Relaxed point defects in La4Si4O13 (P-1)

Each is one defect in a periodic cell, named by the atoms that it adds and removes. Nearby atoms may have rearranged, and its site needn't be the most stable one. Unless it was free, the lattice is the bulk crystal's, which may come from another functional.

One Si vacancy (La16O52Si15), relaxed in r2SCAN:
83
Lattice="6.9265 6.7301 -0.1015 -6.8178 6.9326 0.1234 0.2508 15.1629 12.2562" pbc="T T T"
O 4.884 7.372 0.252
O -1.926 7.603 0.371
O 2.733 8.966 0.543
O -0.047 4.75 0.579
O 0.018 11.521 0.611
O -4.156 9.144 0.717
Si 1.251 12.516 0.995
Si 1.178 5.691 1.072
Si 4.009 8.339 1.283
Si -2.86 8.519 1.406
La -2.166 5.236 1.699
O 2.285 11.557 1.832
O 2.186 4.741 1.95
La 0.753 9.299 1.923
La -2.039 12.078 1.93
O 0.643 6.878 2.022
O 4.977 9.451 1.966
O 0.702 13.678 1.951
La -6.207 9.427 2.139
O -1.873 9.593 2.151
O 3.62 7.263 2.44
O -3.257 7.405 2.51
O 6.498 11.213 3.441
O 2.239 9.687 4.028
O -0.391 11.496 3.964
La 1.868 12.32 4.088
O 4.318 12.356 4.177
La -5.13 12.494 4.24
O 0.056 15.094 4.303
O 0.016 8.382 4.358
O 2.108 16.741 4.37
La -2.347 8.376 4.531
O -2.722 12.412 4.509
La -2.338 15.161 4.605
Si 5.546 11.479 4.736
Si 1.34 8.879 5.157
Si -1.43 11.686 5.228
Si 1.315 15.591 5.215
O 2.39 14.315 5.263
O -4.59 14.445 5.637
O -1.682 17.121 5.706
O -1.815 10.254 5.906
O -0.329 19.358 5.865
O 2.062 11.684 6.462
O 4.815 14.306 6.749
O 1.027 15.81 6.787
O -1.983 14.43 6.901
Si -1.222 12.999 7.202
Si -5.109 17.164 7.236
Si -0.914 20.072 7.253
La 2.335 13.708 7.631
La 2.762 20.623 7.931
O -3.857 16.414 7.976
O 0.336 20.766 8.004
O 0.081 13.345 8.104
La 5.488 16.236 8.119
La -1.016 16.56 8.062
O 4.667 18.915 8.091
O -1.669 19.028 8.21
O -6.17 17.364 8.49
O 0.695 17.626 9.122
O -3.484 21.764 9.694
O 3.62 21.552 9.897
O -4.691 19.491 10.193
O 2.23 19.436 10.303
La 6.418 19.431 10.328
O -0.359 15.112 10.404
O -1.902 17.289 10.419
La -0.346 19.444 10.355
O -0.398 21.981 10.357
La 2.595 23.748 10.412
O -1.832 24.173 10.394
La 2.312 16.97 10.541
Si -3.744 20.638 10.87
Si 3.201 20.49 11.046
Si -0.918 16.326 11.297
Si -0.841 23.21 11.276
O -2.441 20.048 11.587
O 0.424 24.148 11.688
O 4.468 19.83 11.768
O 0.271 17.268 11.891
O -4.635 21.481 12.001
O 2.285 21.428 12.053
